Relaxed crystal structures

Mg3FeAl9Si5 (P-62m), relaxed in r2SCAN:
{"group": "P-62m", "cell": {"a": 6.588, "c": 7.839}, "sites": [["Mg", "3f", 0.4173, 0, 0], ["Fe", "1b", 0, 0, 0.5], ["Al", "3g", 0.3751, 0, 0.5], ["Al", "6i", 0.7507, 0, 0.2784], ["Si", "1a", 0, 0, 0], ["Si", "4h", "1/3", "2/3", 0.2614]]}

CeIrAl4Si2 (P4/mmm), relaxed in r2SCAN:
{"group": "P4/mmm", "cell": {"a": 4.239, "c": 8.005}, "sites": [["Ce", "1a", 0, 0, 0], ["Ir", "1b", 0, 0, 0.5], ["Al", "4i", 0, 0.5, 0.3326], ["Si", "2h", 0.5, 0.5, 0.1428]]}

CeRhAl4Si2 (P4/mmm), relaxed in r2SCAN:
{"group": "P4/mmm", "cell": {"a": 4.224, "c": 7.989}, "sites": [["Ce", "1a", 0, 0, 0], ["Rh", "1b", 0, 0, 0.5], ["Al", "4i", 0, 0.5, 0.3319], ["Si", "2h", 0.5, 0.5, 0.1428]]}

CoAl6Si2 (P-62m), relaxed in r2SCAN:
{"group": "P-62m", "cell": {"a": 6.548, "c": 3.662}, "sites": [["Co", "1a", 0, 0, 0], ["Al", "3f", 0.3744, 0, 0], ["Al", "3g", 0.755, 0, 0.5], ["Si", "2d", "1/3", "2/3", 0.5]]}

LaCu2Al4Si (Pmm2), relaxed in r2SCAN:
{"group": "Pmm2", "cell": {"a": 4.218, "b": 4.232, "c": 7.941}, "sites": [["La", "1a", 0, 0, 0], ["Cu", "1a", 0, 0, 0.4818], ["Cu", "1d", 0.5, 0.5, 0.1602], ["Al", "1b", 0, 0.5, 0.3188], ["Al", "1b", 0, 0.5, 0.6578], ["Al", "1c", 0.5, 0, 0.6501], ["Al", "1d", 0.5, 0.5, 0.8565], ["Si", "1c", 0.5, 0, 0.3127]]}
